Relaxed point defects in LiBC (P63/mmc)

Each is one defect in a periodic cell, named by the atoms that it adds and removes. Nearby atoms may have rearranged, and its site needn't be the most stable one. Unless it was free, the lattice is the bulk crystal's, which may come from another functional.

One B vacancy (B31C32Li32, charge -1), loosely relaxed in r2SCAN:
95
Lattice="0 -9.4906 0 -5.4794 -4.7453 -7.002 5.4794 -4.7453 -7.002" pbc="T T T"
Li 0.001 -9.487 -13.983
B -1.352 -13.439 -12.254
C 0.024 -12.643 -12.254
C -1.35 -10.277 -12.25
C 0.024 -17.394 -12.228
B 0.017 -15.813 -12.231
C -1.343 -15.022 -12.24
B 0.018 -11.054 -12.242
B -1.35 -8.695 -12.23
Li 0.002 -14.233 -10.514
Li -1.364 -11.837 -10.518
Li 1.371 -11.844 -10.514
Li 2.738 -9.487 -10.491
Li -1.331 -7.172 -10.377
Li 1.331 -7.182 -10.372
Li 0.008 -9.333 -10.313
B -1.401 -15.06 -8.754
B 1.369 -15.063 -8.757
B 4.102 -15.036 -8.755
C 4.092 -13.457 -8.751
C -1.393 -13.444 -8.754
C 1.345 -13.449 -8.758
B -2.759 -12.678 -8.755
B 2.731 -12.68 -8.754
B -0.016 -12.649 -8.757
C -2.777 -11.084 -8.753
C -0.022 -11.065 -8.76
C 2.74 -11.097 -8.753
B -1.405 -10.28 -8.752
B 1.385 -10.281 -8.76
C 1.52 -8.742 -8.775
B -2.806 -7.938 -8.753
B 2.771 -7.944 -8.76
C -2.794 -6.33 -8.75
C 2.749 -6.333 -8.756
C -0.026 -6.219 -8.759
C -1.56 -8.734 -8.734
Li 0.001 -9.32 -7.212
Li -1.341 -7.175 -7.13
Li 1.332 -7.177 -7.136
Li 0.001 -14.231 -7
Li -4.109 -11.864 -6.987
Li 4.111 -11.867 -6.985
Li -1.367 -11.84 -6.995
Li 1.37 -11.84 -6.998
Li -2.744 -9.49 -7.001
Li 2.736 -9.486 -7.027
Li 5.478 -9.495 -6.999
Li -4.107 -7.115 -6.983
Li 4.112 -7.125 -6.994
Li -2.742 -4.752 -6.984
Li 2.745 -4.759 -6.991
C 0.025 -12.645 -5.262
B 0.018 -11.055 -5.272
C -1.349 -10.274 -5.259
C 1.396 -10.277 -5.26
B -4.094 -8.693 -5.251
B -1.351 -8.693 -5.279
B 1.386 -8.694 -5.281
C -2.717 -7.905 -5.262
C 0.024 -7.906 -5.285
C 2.764 -7.905 -5.264
B -2.716 -6.324 -5.268
B 0.016 -6.325 -5.283
B 2.751 -6.324 -5.27
C -4.082 -5.532 -5.252
C -1.343 -5.53 -5.27
C 1.39 -5.532 -5.273
B -1.354 -3.947 -5.26
B 1.387 -3.947 -5.261
C -2.718 -12.651 -5.249
C 2.765 -12.649 -5.246
B -2.726 -11.069 -5.241
B 2.761 -11.069 -5.241
C -4.087 -10.278 -5.242
B -4.095 -3.949 -5.232
Li -1.368 -11.863 -3.522
Li 1.37 -11.868 -3.525
Li -2.736 -9.504 -3.52
Li 0.005 -9.49 -3.528
Li 2.737 -9.496 -3.525
Li -1.368 -7.118 -3.523
Li 1.368 -7.125 -3.527
Li 0 -4.751 -3.513
Li 2.733 -4.739 -3.501
B 1.345 -10.291 -1.755
C 1.345 -8.711 -1.758
B -0.014 -7.928 -1.753
C -0.02 -6.355 -1.755
B -1.37 -5.558 -1.754
B 1.34 -5.557 -1.757
C -1.352 -3.976 -1.754
C 1.306 -3.974 -1.766
B -0.015 -3.177 -1.758
C -0.023 -1.597 -1.756

One interstitial C atom (B32C33Li32, charge +2), loosely relaxed in r2SCAN:
97
Lattice="0 -9.4906 0 -5.4794 -4.7453 -7.002 5.4794 -4.7453 -7.002" pbc="T T T"
C 0.013 -17.399 -12.912
B 0.012 -15.753 -12.247
C -1.354 -15.03 -12.249
B -1.356 -13.439 -12.246
C 0.023 -12.655 -12.246
B 0.013 -11.076 -12.248
C -1.342 -10.289 -12.249
C 0 -7.915 -11.581
Li -2.75 -14.244 -10.474
Li -1.367 -11.892 -10.475
Li 1.377 -11.878 -10.481
Li 2.737 -9.497 -10.458
Li 0.011 -14.257 -10.449
Li -2.732 -9.513 -10.443
Li 0 -9.537 -10.3
Li -1.395 -7.129 -10.282
Li 1.397 -7.11 -10.307
B -2.744 -12.677 -8.78
B 2.726 -12.678 -8.779
C -2.754 -11.09 -8.76
C 2.727 -11.091 -8.76
B -1.377 -15.038 -8.715
B 1.358 -15.045 -8.715
C -1.382 -13.46 -8.745
C 1.354 -13.466 -8.742
B -0.006 -12.673 -8.735
C -0.013 -11.093 -8.722
B -1.383 -10.304 -8.71
B 1.369 -10.304 -8.712
C -1.387 -8.721 -8.68
C 1.357 -8.719 -8.675
C 4.096 -8.715 -8.748
B -2.754 -7.934 -8.713
B -0.006 -7.929 -8.658
B 2.734 -7.93 -8.714
C -2.754 -6.347 -8.732
C -0.018 -6.343 -8.677
C 2.725 -6.344 -8.734
Li -4.084 -11.861 -7.196
Li 4.086 -11.871 -7.206
Li 2.749 -14.257 -7.048
Li -2.74 -14.245 -7.034
Li -1.363 -11.884 -6.995
Li 1.356 -11.875 -7.009
Li -2.732 -9.5 -6.996
Li -0.002 -9.51 -6.974
Li 2.728 -9.498 -7.02
Li -4.103 -7.135 -7.01
Li -1.375 -7.122 -6.979
Li 1.375 -7.125 -6.985
Li 4.109 -7.148 -7.019
Li 0.002 -4.753 -6.991
C -2.72 -12.656 -5.244
C 0.019 -12.658 -5.245
C 2.759 -12.649 -5.246
B -2.73 -11.072 -5.243
B 0.01 -11.078 -5.247
B 2.748 -11.068 -5.246
C -4.086 -10.286 -5.241
C -1.355 -10.288 -5.245
C 1.394 -10.288 -5.247
B -4.095 -8.696 -5.243
B -1.359 -8.705 -5.246
B 1.384 -8.703 -5.247
C -2.72 -7.91 -5.244
C 0.023 -7.913 -5.247
C 2.764 -7.912 -5.247
B -2.721 -6.33 -5.244
B 0.018 -6.335 -5.247
B 2.755 -6.331 -5.247
C -4.093 -5.54 -5.244
C -1.349 -5.542 -5.245
C 1.399 -5.538 -5.247
B -4.033 -3.994 -5.245
B -1.354 -3.964 -5.245
B 1.38 -3.96 -5.247
B 4.065 -3.988 -5.243
Li -2.731 -9.498 -3.496
Li -0.001 -9.511 -3.519
Li -1.374 -7.122 -3.511
Li 1.377 -7.126 -3.507
Li 0.002 -4.754 -3.499
Li -1.361 -2.394 -3.495
Li 1.355 -2.385 -3.483
B -1.383 -10.304 -1.781
B 1.369 -10.304 -1.78
C -1.388 -8.721 -1.81
C 1.356 -8.719 -1.819
B -0.007 -7.93 -1.832
C -0.017 -6.344 -1.814
B 1.359 -5.554 -1.776
B -1.376 -5.548 -1.776
B -0.007 -3.183 -1.755
C -0.014 -1.603 -1.77
C 1.353 -3.976 -1.748
Li -0.004 -9.539 -0.185
Li 0.01 -4.766 -0.042

One interstitial C atom (B32C33Li32, charge +4), loosely relaxed in r2SCAN:
97
Lattice="0 -9.4906 0 -5.4794 -4.7453 -7.002 5.4794 -4.7453 -7.002" pbc="T T T"
B -0.042 -11.056 -12.381
B -1.362 -13.391 -12.252
C 0.033 -12.605 -12.274
C -0.005 -17.333 -12.168
B 0.002 -15.745 -12.204
C -1.351 -14.974 -12.234
Li -2.671 -14.247 -10.578
Li -1.401 -16.594 -10.499
Li 0.006 -14.221 -10.502
Li 2.724 -14.217 -10.505
Li -1.379 -11.855 -10.516
Li 1.369 -11.938 -10.456
Li -0.047 -9.477 -10.471
Li 1.379 -7.12 -10.449
B -1.361 -15.073 -8.791
B 1.357 -15.053 -8.777
C 1.354 -13.466 -8.794
C 4.097 -13.476 -8.764
B -0.006 -12.674 -8.77
B 2.725 -12.671 -8.776
C -0.019 -11.101 -8.77
C 2.724 -11.097 -8.773
B -1.38 -10.316 -8.757
B 1.357 -10.306 -8.784
B 4.094 -10.314 -8.764
C -1.391 -8.736 -8.777
C 1.352 -8.726 -8.779
B -2.752 -7.952 -8.8
B -0.007 -7.944 -8.775
B 2.724 -7.939 -8.778
C -2.754 -6.364 -8.8
C -0.016 -6.353 -8.773
C 2.717 -6.35 -8.781
B -4.123 -15.147 -8.705
C -1.393 -13.479 -8.745
C -2.774 -11.118 -8.706
B -4.123 -10.304 -8.716
B -2.672 -12.648 -8.604
C -4.159 -13.584 -8.099
Li -4.102 -7.241 -7.087
Li 4.04 -7.185 -7.05
Li -2.267 -4.884 -7.068
Li 4.996 -4.91 -7.093
Li 0.088 -14.221 -6.991
Li 2.651 -14.226 -7.01
Li -1.304 -11.807 -6.95
Li 1.37 -11.844 -7.011
Li 4.033 -11.788 -6.963
Li -2.703 -9.48 -7.003
Li 0.022 -9.476 -7.002
Li 2.715 -9.479 -7.009
Li 5.447 -9.49 -7.002
Li -1.301 -7.185 -7.046
Li 1.375 -7.127 -7.002
Li -4.098 -11.731 -6.928
C -4.124 -13.945 -6.721
C -4.087 -5.488 -5.744
B -2.674 -6.312 -5.382
C 0.023 -12.618 -5.255
C 2.758 -12.611 -5.263
B -4.095 -8.662 -5.28
C -2.73 -7.858 -5.271
C -1.349 -5.499 -5.283
C 4.129 -5.496 -5.28
B 4.101 -3.908 -5.26
B -4.089 -3.749 -5.259
B -2.71 -11.005 -5.2
B 0.018 -11.03 -5.248
B 2.747 -11.023 -5.246
C -4.09 -10.234 -5.24
C -1.344 -10.231 -5.244
C 1.39 -10.242 -5.235
B 1.387 -8.66 -5.235
B -1.349 -8.649 -5.249
C 0.021 -7.87 -5.24
C 2.76 -7.864 -5.247
B 0.019 -6.293 -5.246
B 2.75 -6.288 -5.247
C 1.388 -5.5 -5.219
B -1.336 -3.91 -5.241
B 1.384 -3.914 -5.247
C -2.691 -12.586 -5.144
Li -0.05 -9.504 -3.589
Li 1.38 -7.025 -3.576
Li -1.35 -11.856 -3.507
Li 1.369 -11.838 -3.534
Li -1.361 -7.109 -3.514
Li -2.707 -4.727 -3.466
Li 0.015 -4.736 -3.523
Li 2.737 -4.739 -3.516
B -1.405 -10.324 -1.817
C -1.388 -3.985 -1.773
C 1.352 -3.995 -1.763
B -0.015 -3.207 -1.794
C -0.025 -1.616 -1.822
C -0.007 -6.371 -1.697
B -0.074 -7.908 -1.586

One interstitial C atom (B32C33Li32, charge +3, atomic moments summing to 0.6 μB), relaxed in r2SCAN:
97
Lattice="0 -9.4906 0 -5.4794 -4.7453 -7.002 5.4794 -4.7453 -7.002" pbc="T T T"
B -0.029 -11.064 -12.396
C 0.029 -12.616 -12.27
C -0.019 -17.336 -12.154
B 0.001 -15.756 -12.206
C -1.352 -14.98 -12.236
B -1.361 -13.397 -12.249
Li -2.674 -14.249 -10.568
Li -1.397 -16.602 -10.503
Li 0.009 -14.225 -10.504
Li 2.723 -14.221 -10.509
Li -1.374 -11.856 -10.512
Li 1.367 -11.929 -10.462
Li -0.037 -9.471 -10.492
Li 1.377 -7.12 -10.463
B -1.364 -15.069 -8.791
B 1.355 -15.052 -8.777
C 1.352 -13.464 -8.792
C 4.094 -13.475 -8.75
B -0.01 -12.674 -8.774
B 2.724 -12.669 -8.774
C -0.022 -11.098 -8.778
C 2.725 -11.095 -8.776
B -1.382 -10.315 -8.761
B 1.356 -10.306 -8.786
B 4.096 -10.313 -8.764
C -1.39 -8.734 -8.774
C 1.351 -8.727 -8.779
C 4.091 -8.731 -8.769
B -2.751 -7.948 -8.795
B -0.008 -7.942 -8.779
B 2.723 -7.939 -8.778
C -2.754 -6.362 -8.796
C -0.016 -6.353 -8.777
C 2.715 -6.35 -8.782
B -4.127 -15.13 -8.705
C -1.394 -13.476 -8.741
C -2.773 -11.116 -8.708
B -4.122 -10.301 -8.721
B -2.695 -12.655 -8.592
C -4.143 -13.577 -8.129
Li -4.102 -7.232 -7.085
Li -1.309 -7.184 -7.05
Li -2.276 -4.885 -7.067
Li 5.016 -4.905 -7.089
Li 0.082 -14.217 -6.994
Li 2.657 -14.222 -7.008
Li 1.371 -11.844 -7.007
Li -2.707 -9.488 -6.998
Li 0.019 -9.482 -7.005
Li 2.718 -9.484 -7.01
Li 5.452 -9.486 -6.999
Li 4.045 -7.187 -7.049
Li 1.372 -7.126 -7.006
Li -1.31 -11.814 -6.946
Li 4.045 -11.804 -6.949
Li -4.103 -11.731 -6.934
C -4.116 -13.897 -6.704
C -4.097 -5.506 -5.764
B -2.687 -6.311 -5.39
C 2.756 -12.613 -5.257
B -4.095 -8.669 -5.277
C -2.731 -7.861 -5.261
C -1.352 -5.498 -5.292
C 4.132 -5.503 -5.288
B 4.106 -3.911 -5.251
B -4.081 -3.746 -5.294
C 0.029 -12.617 -5.249
B -2.707 -11.012 -5.197
B 0.02 -11.03 -5.246
B 2.748 -11.029 -5.245
C -4.091 -10.239 -5.244
C -1.344 -10.233 -5.241
C 1.389 -10.245 -5.236
B 1.385 -8.662 -5.234
B -1.352 -8.65 -5.245
C 0.02 -7.87 -5.238
C 2.759 -7.868 -5.242
B 0.015 -6.292 -5.248
B 2.751 -6.29 -5.249
C 1.388 -5.5 -5.221
B -1.337 -3.906 -5.235
B 1.385 -3.913 -5.248
C -2.674 -12.584 -5.121
Li -0.045 -9.505 -3.575
Li 1.379 -7.024 -3.572
Li -1.347 -11.858 -3.503
Li 1.371 -11.838 -3.533
Li -1.368 -7.109 -3.512
Li -2.713 -4.719 -3.491
Li 0.014 -4.731 -3.518
Li 2.736 -4.735 -3.514
B -1.405 -10.323 -1.806
C 1.352 -3.99 -1.762
B -0.016 -3.204 -1.788
C -0.024 -1.615 -1.812
C -0.005 -6.371 -1.708
B -0.068 -7.91 -1.59

C in place of one Li atom (B32C33Li31, charge +1), loosely relaxed in r2SCAN:
96
Lattice="0 -9.4906 0 -5.4794 -4.7453 -7.002 5.4794 -4.7453 -7.002" pbc="T T T"
C 0.017 -17.447 -12.958
B 0.011 -15.763 -12.277
C 0.021 -12.658 -12.278
B 0.015 -11.072 -12.257
C -1.347 -10.301 -12.228
C 1.392 -10.296 -12.221
C 0.002 -7.927 -11.631
Li 0.007 -14.261 -10.478
Li -1.37 -11.894 -10.507
Li 1.377 -11.881 -10.513
Li -2.734 -9.516 -10.474
Li 2.737 -9.505 -10.485
Li -0.002 -9.542 -10.331
Li -1.398 -7.136 -10.316
Li 1.393 -7.123 -10.329
C -1.386 -13.466 -8.779
C 1.352 -13.467 -8.774
B -2.751 -12.683 -8.828
B -0.01 -12.679 -8.763
B 2.73 -12.683 -8.823
C -2.756 -11.093 -8.787
C 2.722 -11.092 -8.783
C -2.767 -6.343 -8.75
C 2.732 -6.342 -8.752
B -1.384 -15.043 -8.739
B 1.363 -15.044 -8.738
C -0.017 -11.097 -8.749
B -1.387 -10.305 -8.737
B 1.366 -10.306 -8.736
C -1.39 -8.721 -8.704
C 1.356 -8.719 -8.697
B -2.76 -7.931 -8.736
B -0.009 -7.93 -8.682
B 2.738 -7.929 -8.735
C -0.017 -6.345 -8.703
Li -4.11 -11.917 -7.253
Li 4.106 -11.92 -7.253
Li 2.826 -14.258 -7.08
Li -2.82 -14.246 -7.077
Li -1.374 -11.897 -7.032
Li 1.366 -11.889 -7.043
Li -2.745 -9.504 -7.028
Li -0.004 -9.515 -7.003
Li 2.739 -9.502 -7.048
Li -4.148 -7.072 -7.041
Li -1.391 -7.12 -7.005
Li 1.387 -7.125 -7.009
Li 4.147 -7.087 -7.049
Li 0.002 -4.761 -7.017
C -2.722 -12.668 -5.281
C 0.019 -12.668 -5.284
C 2.761 -12.663 -5.28
B -2.732 -11.083 -5.281
B 0.009 -11.089 -5.284
B 2.749 -11.082 -5.283
C -4.089 -10.296 -5.273
C -1.356 -10.298 -5.286
C 1.394 -10.299 -5.285
C 4.126 -10.297 -5.28
B -4.097 -8.701 -5.279
B -1.36 -8.714 -5.28
B 1.384 -8.714 -5.28
B 4.124 -8.701 -5.28
C -2.721 -7.92 -5.276
C 0.023 -7.923 -5.282
C 2.764 -7.923 -5.277
B -2.724 -6.339 -5.257
B 0.015 -6.343 -5.278
B 2.756 -6.341 -5.259
C -1.351 -5.551 -5.272
C 1.398 -5.549 -5.275
B -4.034 -4.013 -5.271
B -1.356 -3.974 -5.279
B 1.38 -3.973 -5.279
B 4.063 -4.01 -5.265
Li -2.73 -9.503 -3.523
Li -0.002 -9.518 -3.537
Li 2.725 -9.507 -3.502
Li -1.372 -7.135 -3.534
Li 1.372 -7.139 -3.533
Li 0 -4.763 -3.53
Li -1.359 -2.395 -3.519
Li 1.35 -2.39 -3.508
C -1.392 -8.72 -1.883
C 1.357 -8.717 -1.892
B -0.01 -7.949 -1.865
B -1.365 -10.294 -1.809
B 1.343 -10.292 -1.808
C -0.016 -6.35 -1.837
B -1.377 -5.556 -1.799
B 1.359 -5.556 -1.802
C -1.386 -3.976 -1.776
C 1.35 -3.976 -1.78
B -0.012 -3.179 -1.797
C -0.017 -1.607 -1.835
Li 0.006 -4.764 -0.076

Li in place of one C atom (B32C31Li33, charge +1), loosely relaxed in r2SCAN:
96
Lattice="0 -9.4906 0 -5.4794 -4.7453 -7.002 5.4794 -4.7453 -7.002" pbc="T T T"
Li -0.075 -17.479 -13.907
B 0.03 -15.744 -12.259
C -1.34 -15.058 -12.248
B 1.386 -13.453 -12.226
B -1.348 -13.448 -12.237
C 0.031 -12.679 -12.217
B 0.024 -11.112 -12.206
C -1.31 -10.283 -12.224
C 1.36 -10.271 -12.235
Li 0.007 -14.261 -10.46
Li -1.361 -11.881 -10.457
Li 1.368 -11.895 -10.476
Li 0.018 -9.513 -10.473
Li 2.699 -9.461 -10.495
Li -1.375 -7.108 -10.465
Li 1.4 -7.119 -10.492
Li -2.748 -9.494 -10.43
B 2.717 -12.653 -8.754
C 2.712 -11.064 -8.762
B 4.086 -10.272 -8.771
B -0.012 -7.909 -8.753
C -2.766 -6.331 -8.754
B -1.385 -15.03 -8.744
B 1.355 -15.032 -8.733
B 4.1 -15.029 -8.744
C -1.393 -13.447 -8.744
C 1.349 -13.449 -8.736
C 4.091 -13.432 -8.743
B -2.751 -12.656 -8.749
B -0.015 -12.657 -8.74
C -2.76 -11.071 -8.749
C -0.023 -11.075 -8.728
B -1.381 -10.281 -8.737
B 1.349 -10.28 -8.744
C -1.393 -8.702 -8.744
C 1.349 -8.7 -8.738
C 4.082 -8.697 -8.746
B -2.751 -7.916 -8.747
B 2.72 -7.905 -8.744
C -0.024 -6.326 -8.733
C 2.727 -6.321 -8.724
Li -2.772 -14.225 -7.032
Li -0.012 -14.233 -7.002
Li 2.752 -14.23 -7.043
Li 1.306 -11.861 -7.023
Li -1.313 -11.836 -6.99
Li 3.777 -11.61 -7.044
Li -2.702 -9.466 -6.977
Li 0.01 -9.464 -6.977
Li 2.688 -9.429 -7.003
Li -4.064 -7.22 -6.99
Li 4.083 -7.163 -7.023
Li -1.361 -7.106 -6.988
Li 1.358 -7.11 -6.995
Li -5.374 -5.2 -6.994
Li -3.773 -11.717 -6.945
B -4.03 -3.979 -5.313
C -2.733 -12.632 -5.222
C 0.022 -12.647 -5.24
C 2.78 -12.638 -5.233
B -2.69 -11.057 -5.207
B 0.023 -11.059 -5.229
B 2.74 -11.057 -5.217
C -4.07 -10.312 -5.217
C -1.332 -10.269 -5.217
C 1.398 -10.268 -5.226
B -1.346 -8.682 -5.233
B 1.386 -8.686 -5.236
C -2.726 -7.907 -5.233
C 0.023 -7.896 -5.249
C 2.779 -7.907 -5.236
B -2.733 -6.311 -5.242
B 0.012 -6.313 -5.249
B 2.757 -6.315 -5.24
C -1.354 -5.526 -5.247
C 1.399 -5.526 -5.244
B 1.378 -3.953 -5.245
B 4.025 -4.015 -5.206
B -1.359 -3.945 -5.237
Li -1.365 -11.834 -3.47
Li -2.725 -9.493 -3.483
Li 0.004 -9.494 -3.519
Li 2.721 -9.484 -3.478
Li -1.387 -7.099 -3.52
Li 1.382 -7.11 -3.513
Li -0.008 -4.747 -3.494
Li 1.359 -2.364 -3.463
B 1.36 -10.292 -1.764
B -0.015 -7.909 -1.844
C -0.031 -6.333 -1.758
C -0.02 -1.596 -1.761
C 1.343 -8.698 -1.744
B 1.353 -5.542 -1.743
C 1.349 -3.963 -1.739
B -0.015 -3.174 -1.749
Li 0.002 -4.78 -0.028

Li in place of one C atom (B32C31Li33, charge +5), relaxed in r2SCAN:
96
Lattice="0 -9.4906 0 -5.4794 -4.7453 -7.002 5.4794 -4.7453 -7.002" pbc="T T T"
Li -0.007 -17.4 -12.272
B 0.029 -15.262 -12.259
B -1.346 -13.386 -12.26
C 0.03 -12.64 -12.261
B 0.026 -11.1 -12.26
C -1.306 -10.303 -12.26
Li 2.764 -14.206 -10.467
Li -1.397 -11.883 -10.434
Li 1.387 -11.886 -10.429
Li -1.499 -7.061 -10.358
Li 1.475 -7.058 -10.359
Li -0.019 -14.173 -10.316
Li -0.016 -9.63 -10.333
Li -2.821 -9.535 -10.324
Li 2.795 -9.537 -10.315
B -1.381 -15.028 -8.779
B 1.348 -15.029 -8.782
C -1.389 -13.444 -8.763
C 1.345 -13.444 -8.764
B -2.751 -12.656 -8.752
B 2.719 -12.655 -8.755
C -1.394 -8.706 -8.786
C 1.352 -8.706 -8.792
C 4.091 -8.701 -8.757
B -2.761 -7.91 -8.765
B -0.013 -7.915 -8.815
B 2.73 -7.91 -8.767
C -2.759 -6.331 -8.777
C -0.022 -6.331 -8.81
C 2.715 -6.33 -8.779
C 4.085 -13.452 -8.732
B -0.014 -12.652 -8.744
C -2.763 -11.075 -8.741
C -0.022 -11.074 -8.743
C 2.72 -11.076 -8.743
B -1.387 -10.285 -8.744
B 1.354 -10.288 -8.746
B 4.099 -10.283 -8.739
Li -2.687 -14.282 -7.201
Li 2.658 -14.28 -7.194
Li -4.004 -11.804 -7.167
Li 3.978 -11.806 -7.165
Li -0.002 -14.256 -7.056
Li -1.336 -11.859 -7.054
Li 1.331 -11.858 -7.053
Li -2.715 -9.461 -7.053
Li 2.705 -9.459 -7.055
Li -4.092 -7.14 -7.092
Li 4.084 -7.14 -7.086
Li 0 -9.475 -7.034
Li -1.34 -7.125 -7.047
Li 1.344 -7.129 -7.048
C -2.69 -12.612 -5.256
C 0.03 -12.641 -5.26
C 2.756 -12.605 -5.257
B 0.023 -11.062 -5.26
B -2.67 -11.044 -5.258
B 2.72 -11.041 -5.259
C -4.032 -10.291 -5.258
C -1.335 -10.277 -5.259
C 1.393 -10.276 -5.26
C 4.097 -10.287 -5.257
B -1.337 -8.695 -5.258
B 1.381 -8.692 -5.26
B -4.086 -8.643 -5.258
C -2.707 -7.912 -5.257
C 0.03 -7.909 -5.259
C 2.768 -7.909 -5.26
B -2.664 -6.347 -5.257
B 0.025 -6.34 -5.26
B 2.715 -6.344 -5.259
C -4.105 -5.559 -5.258
C -1.327 -5.546 -5.258
C 1.388 -5.544 -5.259
B -3.601 -4.223 -5.254
B 3.651 -4.225 -5.258
B -1.3 -3.994 -5.257
B 1.343 -3.991 -5.259
Li 0.003 -9.476 -3.483
Li 2.707 -9.459 -3.461
Li -1.34 -7.126 -3.47
Li 1.344 -7.13 -3.47
Li -0.001 -4.766 -3.46
Li -1.334 -2.368 -3.463
Li 1.334 -2.368 -3.464
B -1.388 -10.287 -1.774
B 1.356 -10.288 -1.772
C 1.344 -3.953 -1.754
B -0.015 -3.161 -1.773
C -0.02 -1.583 -1.776
C 1.351 -8.706 -1.727
B -0.014 -7.914 -1.699
C -0.02 -6.329 -1.706
B 1.351 -5.538 -1.735
Li -0.019 -4.682 -0.199
Li -0.016 -0.142 -0.19

Li in place of one C atom (B32C31Li33, charge +4, atomic moments summing to 0.6 μB), loosely relaxed in r2SCAN:
96
Lattice="0 -9.4906 0 -5.4794 -4.7453 -7.002 5.4794 -4.7453 -7.002" pbc="T T T"
Li -0.336 -17.74 -12.3
B 0.069 -15.53 -12.258
C -1.335 -15.029 -12.261
B -1.331 -13.399 -12.261
C 0.041 -12.63 -12.261
B 0.033 -11.08 -12.259
C -1.325 -10.315 -12.257
Li 1.428 -16.572 -10.459
Li -2.754 -14.202 -10.474
Li -0.004 -14.198 -10.411
Li -1.386 -11.89 -10.443
Li 1.394 -11.881 -10.448
Li 2.795 -9.514 -10.381
Li -1.454 -7.047 -10.373
Li 0.013 -9.617 -10.308
Li -2.819 -9.539 -10.25
B -1.376 -15.024 -8.772
B 1.35 -15.034 -8.799
C -1.385 -13.444 -8.762
C 1.35 -13.446 -8.778
B -0.01 -12.657 -8.752
B 2.724 -12.65 -8.764
C -1.388 -8.705 -8.773
C 1.356 -8.704 -8.776
C 4.095 -8.698 -8.759
B -2.754 -7.905 -8.754
B -0.008 -7.911 -8.795
B 2.731 -7.908 -8.776
C -2.753 -6.328 -8.773
C -0.018 -6.328 -8.795
C 2.72 -6.33 -8.797
C 4.09 -13.45 -8.738
B -2.748 -12.655 -8.743
C -2.76 -11.076 -8.72
C -0.014 -11.076 -8.74
C 2.726 -11.072 -8.75
B -4.129 -10.289 -8.717
B -1.38 -10.288 -8.729
B 1.363 -10.285 -8.742
B 4.105 -10.278 -8.747
Li 2.662 -14.28 -7.257
Li 4.016 -11.784 -7.158
Li -2.687 -14.26 -7.132
Li 0.003 -14.248 -7.057
Li -4.045 -11.827 -7.065
Li -4.084 -7.136 -7.071
Li 4.094 -7.147 -7.078
Li -1.338 -11.855 -7.037
Li 1.341 -11.851 -7.047
Li -2.717 -9.461 -7.027
Li 0.008 -9.47 -7.021
Li 2.723 -9.455 -7.044
Li -1.344 -7.111 -7.034
Li 1.35 -7.123 -7.048
C -2.654 -12.6 -5.258
C 0.034 -12.625 -5.259
C 2.734 -12.6 -5.258
B -2.662 -11.019 -5.256
B 0.04 -11.044 -5.26
B 2.753 -11.03 -5.259
C -1.32 -10.253 -5.258
C 1.413 -10.264 -5.26
C -4.029 -10.247 -5.256
B -1.33 -8.67 -5.257
B 1.392 -8.683 -5.26
B -4.065 -8.64 -5.258
C -2.702 -7.876 -5.257
C 0.038 -7.889 -5.258
C 2.776 -7.915 -5.259
B 2.724 -6.352 -5.258
B -2.671 -6.306 -5.259
B 0.027 -6.321 -5.259
C -4.105 -5.504 -5.258
C -1.327 -5.519 -5.259
C 1.394 -5.53 -5.259
B -3.733 -4.081 -5.251
B -1.293 -3.958 -5.259
B 1.345 -3.96 -5.259
B 3.442 -4.335 -5.249
Li -2.718 -9.463 -3.49
Li 0.01 -9.47 -3.494
Li -1.345 -7.111 -3.483
Li 1.348 -7.125 -3.467
Li 0.004 -4.757 -3.463
Li -1.335 -2.363 -3.48
Li 1.345 -2.362 -3.471
B -1.38 -10.288 -1.786
B 1.364 -10.286 -1.779
B -0.009 -3.167 -1.766
C -0.013 -1.587 -1.78
C 1.357 -8.704 -1.742
B -0.007 -7.912 -1.716
C -0.018 -6.329 -1.718
C 1.351 -3.955 -1.738
Li 0.018 -9.628 -0.227
Li -0.005 -4.709 -0.102
